Relaxed structures: F-43m CdTe(111)A on Pnma Ca2Ge(001)

4 cells of CdTe(111)A on 2 of Ca2Ge(001), with [10-1] along [1-10]; the film is strained by +4.5% and −4.7% in the plane and +0.3% along its normal. The learned potential PET-MAD placed the film on the substrate, for up to three pairs of terminations. DFT then relaxed up to 6 Å on each side of the interface, with the rest of the substrate held and the rest of the film rigid, and the same atoms of each slab alone.

The interface (40 Ca, 24 Cd, 20 Ge and 24 Te atoms), relaxed in r2SCAN+rVV10:
108
Lattice="4.8228 7.6155 0 -4.8228 7.6155 0 0 0 57.6" pbc="T T F"
Ca -1.206 3.532 7.128
Ca -1.206 11.148 7.128
Ge 1.203 1.95 7.786
Ca -3.626 6.615 7.786
Ca 1.197 6.615 7.786
Ge 1.203 9.566 7.786
Ca -1.208 8.698 9.288
Ca 3.615 8.698 9.288
Ge -1.214 5.694 9.411
Ge -1.214 13.31 9.411
Ca 1.204 3.701 10.178
Ca 1.204 11.317 10.178
Ca -3.615 7.516 11.457
Ca 1.208 7.516 11.457
Ge -1.206 1.931 12.136
Ge -1.206 9.546 12.136
Ca -1.206 4.983 12.377
Ca -1.206 12.598 12.377
Ca 1.206 2.633 13.75
Ca 1.206 10.248 13.75
Ge 1.206 5.685 13.991
Ge 1.206 13.3 13.991
Ca -1.206 7.756 14.668
Ca 3.617 7.756 14.668
Ca -1.206 3.948 15.958
Ca -1.206 11.564 15.958
Ge -3.617 9.493 16.636
Ge 1.206 9.493 16.636
Ca -3.617 6.441 16.876
Ca 1.206 6.441 16.876
Ca -1.206 8.79 18.25
Ca 3.617 8.79 18.25
Ge -1.206 5.738 18.491
Ge 3.617 5.738 18.491
Ca 1.206 3.667 19.168
Ca 1.206 11.283 19.168
Ca -3.617 7.475 20.458
Ca 1.206 7.475 20.458
Ge -1.206 1.931 21.135
Ge -1.206 9.546 21.135
Ca -1.206 4.983 21.376
Ca -1.206 12.598 21.376
Ca 1.206 2.633 22.749
Ca 1.206 10.248 22.749
Ge 1.206 5.685 22.99
Ge 1.206 13.3 22.99
Ca -1.254 7.743 23.688
Ca 3.674 7.759 23.678
Ca -1.09 3.746 25.049
Ca -1.35 11.392 25.015
Ge 1.169 9.602 25.523
Ge -3.647 9.334 25.567
Ca -3.619 6.265 25.76
Ca 1.227 6.599 25.922
Ge -1.209 5.559 27.346
Ge -1.189 13.093 27.372
Ca -1.66 8.542 27.665
Ca 4.225 8.398 27.83
Ca 1.19 3.942 28.099
Te 1.283 8.816 28.138
Ca 1.235 11.784 28.317
Cd 3.473 5.695 30.027
Cd -1.022 5.763 29.994
Cd -3.497 9.297 30.175
Cd 1.282 9.52 31.143
Te 1.219 4.435 31.317
Te 3.712 8.194 31.44
Te 1.248 12.308 31.369
Te -1.145 8.202 31.485
Cd 1.259 4.518 34.154
Cd 1.26 12.122 34.229
Cd -1.157 8.292 34.28
Cd 3.676 8.295 34.252
Te -1.152 3.338 35.159
Te -3.563 7.146 35.159
Te 1.26 7.146 35.159
Te -1.152 10.953 35.159
Cd -1.151 3.24 37.985
Cd -3.563 7.047 37.985
Cd 1.26 7.047 37.985
Cd -1.151 10.855 37.985
Te 1.26 2.069 38.937
Te -1.152 5.877 38.937
Te 3.671 5.877 38.937
Te 1.259 9.684 38.937
Cd -1.151 5.778 41.763
Cd -3.563 9.586 41.763
Cd 1.26 9.586 41.763
Cd -1.151 13.394 41.763
Te 1.26 4.607 42.715
Te -1.152 8.415 42.715
Te 3.671 8.415 42.715
Te 1.26 12.223 42.715
Cd 1.26 4.509 45.541
Cd -1.151 8.317 45.541
Cd 3.671 8.317 45.541
Cd 1.26 12.124 45.541
Te -3.565 7.171 46.428
Te -1.164 3.354 46.505
Te 1.258 7.179 46.489
Te -1.144 10.969 46.509
Cd -0.608 3.773 49.229
Cd -3.569 7.289 49.244
Cd -1.693 11.384 49.23
Cd 1.252 6.808 49.285
Te -1.193 6.18 50.438
Te 3.697 6.178 50.437
Te 1.261 2.209 50.508

The strained slab of F-43m CdTe(111)A alone (24 Cd and 24 Te atoms), relaxed in r2SCAN+rVV10:
48
Lattice="4.8228 7.6155 0 -4.8228 7.6155 0 0 0 35.84" pbc="T T F"
Te 1.259 6.903 6.885
Cd -0.832 5.729 8.628
Cd 3.347 5.728 8.63
Cd 1.26 9.225 8.592
Te 1.258 12.063 9.275
Cd -3.563 9.267 9.787
Te 1.257 4.359 9.99
Te -1.091 8.201 9.965
Te 3.61 8.201 9.965
Cd 1.259 12.138 12.302
Cd 1.258 4.476 12.778
Cd -1.154 8.301 12.758
Cd 3.67 8.301 12.758
Te -1.153 3.33 13.588
Te -3.565 7.138 13.588
Te 1.258 7.138 13.588
Te -1.153 10.945 13.588
Cd -1.153 3.232 16.414
Cd -3.564 7.039 16.414
Cd 1.259 7.039 16.414
Cd -1.153 10.847 16.414
Te 1.258 2.061 17.366
Te -1.153 5.869 17.366
Te 3.67 5.869 17.366
Te 1.258 9.676 17.366
Cd -1.153 5.77 20.192
Cd -3.564 9.578 20.192
Cd 1.259 9.578 20.192
Cd -1.153 13.386 20.192
Te 1.258 4.599 21.144
Te -1.153 8.407 21.144
Te 3.67 8.407 21.144
Te 1.258 12.215 21.144
Cd 1.259 4.501 23.97
Cd -1.153 8.309 23.97
Cd 3.67 8.309 23.97
Cd 1.259 12.116 23.97
Te -1.165 3.346 24.934
Te -3.566 7.163 24.857
Te 1.257 7.171 24.918
Te -1.145 10.961 24.938
Cd -0.61 3.765 27.658
Cd 1.251 6.801 27.714
Cd -3.571 7.281 27.673
Cd -1.694 11.377 27.659
Te 1.259 2.201 28.937
Te -1.194 6.172 28.867
Te 3.696 6.17 28.866

The interface (40 Ca, 24 Cd, 20 Ge and 24 Te atoms), relaxed in r2SCAN+rVV10:
108
Lattice="4.8228 7.6155 0 -4.8228 7.6155 0 0 0 57.6" pbc="T T F"
Ca -1.206 3.532 7.249
Ca -1.206 11.148 7.249
Ge 1.203 1.95 7.908
Ca -3.626 6.615 7.907
Ca 1.197 6.615 7.907
Ge 1.203 9.566 7.908
Ca -1.208 8.698 9.409
Ca 3.615 8.698 9.409
Ge -1.214 5.694 9.532
Ge -1.214 13.31 9.532
Ca 1.204 3.701 10.299
Ca 1.204 11.317 10.299
Ca -3.615 7.516 11.578
Ca 1.208 7.516 11.578
Ge -1.206 1.931 12.257
Ge -1.206 9.546 12.257
Ca -1.206 4.983 12.498
Ca -1.206 12.598 12.498
Ca 1.206 2.633 13.871
Ca 1.206 10.248 13.871
Ge 1.206 5.685 14.112
Ge 1.206 13.3 14.112
Ca -1.206 7.756 14.789
Ca 3.617 7.756 14.789
Ca -1.206 3.948 16.079
Ca -1.206 11.564 16.079
Ge -3.617 9.493 16.757
Ge 1.206 9.493 16.757
Ca -3.617 6.441 16.997
Ca 1.206 6.441 16.997
Ca -1.206 8.79 18.371
Ca 3.617 8.79 18.371
Ge -1.206 5.738 18.612
Ge 3.617 5.738 18.612
Ca 1.206 3.667 19.289
Ca 1.206 11.283 19.289
Ca -3.617 7.475 20.579
Ca 1.206 7.475 20.579
Ge -1.206 1.931 21.256
Ge -1.206 9.546 21.256
Ca -1.206 4.983 21.497
Ca -1.206 12.598 21.497
Ca 1.206 2.633 22.87
Ca 1.206 10.248 22.87
Ge 1.206 5.685 23.111
Ge 1.206 13.3 23.111
Ca -1.2 7.728 23.802
Ca 3.612 7.73 23.801
Ca -1.237 3.837 25.054
Ca -1.177 11.454 25.052
Ge 1.205 9.536 25.813
Ge 1.202 1.926 25.878
Ca 1.205 6.527 25.896
Ca -3.619 6.568 25.934
Ge -1.217 5.662 27.233
Ge -1.199 13.272 27.235
Ca -1.12 8.708 27.556
Ca 3.525 8.702 27.562
Ca 1.203 3.967 28.145
Ca 1.205 11.677 28.314
Cd 3.347 5.939 29.776
Cd -0.929 5.953 29.771
Te -1.105 2.902 30.387
Cd -3.619 8.923 30.365
Te -1.304 10.51 30.389
Te -3.615 6.249 30.941
Te 1.212 7.321 30.909
Cd -1.202 2.466 33.259
Cd -1.209 10.079 33.262
Cd 1.21 6.251 33.473
Cd -3.616 6.237 33.78
Te 1.207 3.6 34.313
Te 1.206 11.13 34.347
Te -1.196 7.491 34.401
Te 3.612 7.493 34.402
Cd 1.205 3.551 37.194
Cd -1.206 7.358 37.194
Cd 3.616 7.358 37.194
Cd 1.205 11.166 37.194
Te -1.207 4.721 38.146
Te -3.618 8.529 38.146
Te 1.204 8.529 38.146
Te -1.207 12.337 38.146
Cd -1.206 4.82 40.972
Cd -3.618 8.627 40.972
Cd 1.205 8.627 40.972
Cd -1.206 12.435 40.972
Te -1.207 2.183 41.924
Te -3.618 5.991 41.924
Te 1.204 5.991 41.924
Te -1.207 9.798 41.924
Cd -1.206 2.281 44.75
Cd -3.618 6.089 44.75
Cd 1.205 6.089 44.75
Cd -1.206 9.897 44.75
Te 1.204 3.452 45.702
Te -1.207 7.26 45.702
Te 3.616 7.26 45.702
Te 1.204 11.068 45.702
Cd 1.328 3.388 48.536
Cd 3.596 6.875 48.489
Cd -1.251 7.369 48.519
Cd 1.082 11.015 48.529
Te -1.202 4.634 49.449
Te 1.276 8.29 49.629
Te -3.743 8.305 49.651
Te -1.209 12.043 49.758
Cd -1.249 2.047 50.358

The strained slab of F-43m CdTe(111)A alone (24 Cd and 24 Te atoms), relaxed in r2SCAN+rVV10:
48
Lattice="4.8228 7.6155 0 -4.8228 7.6155 0 0 0 33.6" pbc="T T F"
Te -1.408 2.492 6.901
Cd -0.989 5.2 6.917
Cd -3.623 9.293 6.912
Te -1.013 10.109 6.902
Cd -1.414 12.82 6.918
Te -3.614 6.434 6.96
Te 1.208 6.855 6.973
Cd -1.225 2.501 9.73
Cd -1.186 10.115 9.731
Cd -3.616 6.31 9.8
Cd 1.208 6.345 9.769
Te 1.204 3.671 10.691
Te -1.213 7.478 10.731
Te 3.624 7.479 10.731
Te 1.204 11.276 10.728
Cd 1.195 3.543 13.535
Cd -1.217 7.351 13.535
Cd 3.606 7.351 13.535
Cd 1.194 11.159 13.535
Te -1.217 4.714 14.487
Te -3.629 8.522 14.487
Te 1.194 8.522 14.487
Te -1.217 12.33 14.487
Cd -1.217 4.813 17.313
Cd -3.628 8.62 17.313
Cd 1.194 8.62 17.313
Cd -1.217 12.428 17.313
Te -1.217 2.176 18.265
Te -3.629 5.983 18.265
Te 1.194 5.983 18.265
Te -1.217 9.791 18.265
Cd -1.217 2.274 21.091
Cd -3.628 6.082 21.091
Cd 1.195 6.082 21.091
Cd -1.217 9.889 21.091
Te 1.194 3.445 22.043
Te -1.217 7.253 22.043
Te 3.605 7.253 22.043
Te 1.194 11.06 22.043
Cd 3.585 6.867 24.83
Cd 1.318 3.381 24.877
Cd -1.262 7.362 24.86
Cd 1.071 11.008 24.87
Te -1.213 4.627 25.79
Te -3.754 8.298 25.992
Te 1.266 8.283 25.97
Te -1.219 12.036 26.099
Cd -1.259 2.04 26.699
